Relaxed crystal structures

Ba2CoO4 (C2/m), relaxed in r2SCAN+U:
{"group": "C2/m", "cell": {"a": 12.426, "b": 5.81, "c": 7.547, "beta": 118.53}, "sites": [["Ba", "4i", 0.5393, 0, 0.2597], ["Ba", "4i", 0.841, 0, 0.2306], ["Co", "4i", 0.1819, 0, 0.2236], ["O", "4i", 0.3485, 0, 0.3472], ["O", "4i", 0.1069, 0, 0.3769], ["O", "8j", 0.1389, 0.2499, 0.0653]]}

Ba2Co3O8 (P-1), relaxed in r2SCAN+U:
{"group": "P-1", "cell": {"a": 5.228, "b": 6.326, "c": 6.416, "alpha": 109.88, "beta": 94.64, "gamma": 112.08}, "sites": [["Ba", "2i", 0.2491, 0.4452, 0.7154], ["Co", "1a", 0, 0, 0], ["Co", "2i", 0.4196, 0.9688, 0.2709], ["O", "2i", 0.0872, 0.7597, 0.0244], ["O", "2i", 0.2494, 0.1825, 0.2905], ["O", "2i", 0.311, 0.7877, 0.4702], ["O", "2i", 0.3724, 0.1517, 0.8781]]}

Ba3Co2O6 (I4/mmm), relaxed in r2SCAN+U:
{"group": "I4/mmm", "cell": {"a": 4.016, "c": 21.256}, "sites": [["Ba", "2b", 0, 0, 0.5], ["Ba", "4e", 0, 0, 0.3227], ["Co", "4e", 0, 0, 0.1066], ["O", "8g", 0, 0.5, 0.0882], ["O", "4e", 0, 0, 0.1916]]}

BaCoO3 (C2/c), relaxed in r2SCAN+U:
{"group": "C2/c", "cell": {"a": 5.664, "b": 9.789, "c": 4.821, "beta": 92.63}, "sites": [["Ba", "4e", 0, 0.3334, 0.75], ["Co", "4a", 0, 0, 0], ["O", "4e", 0, 0.1469, 0.25], ["O", "8f", 0.2201, 0.9267, 0.2731]]}

BaCo3O6 (R-3), relaxed in r2SCAN+U:
{"group": "R-3", "cell": {"a": 4.881, "c": 18.605}, "sites": [["Ba", "3b", 0, 0, 0.5], ["Co", "3a", 0, 0, 0], ["Co", "6c", 0, 0, 0.3317], ["O", "18f", 0.3283, -0.0018, 0.0526]]}
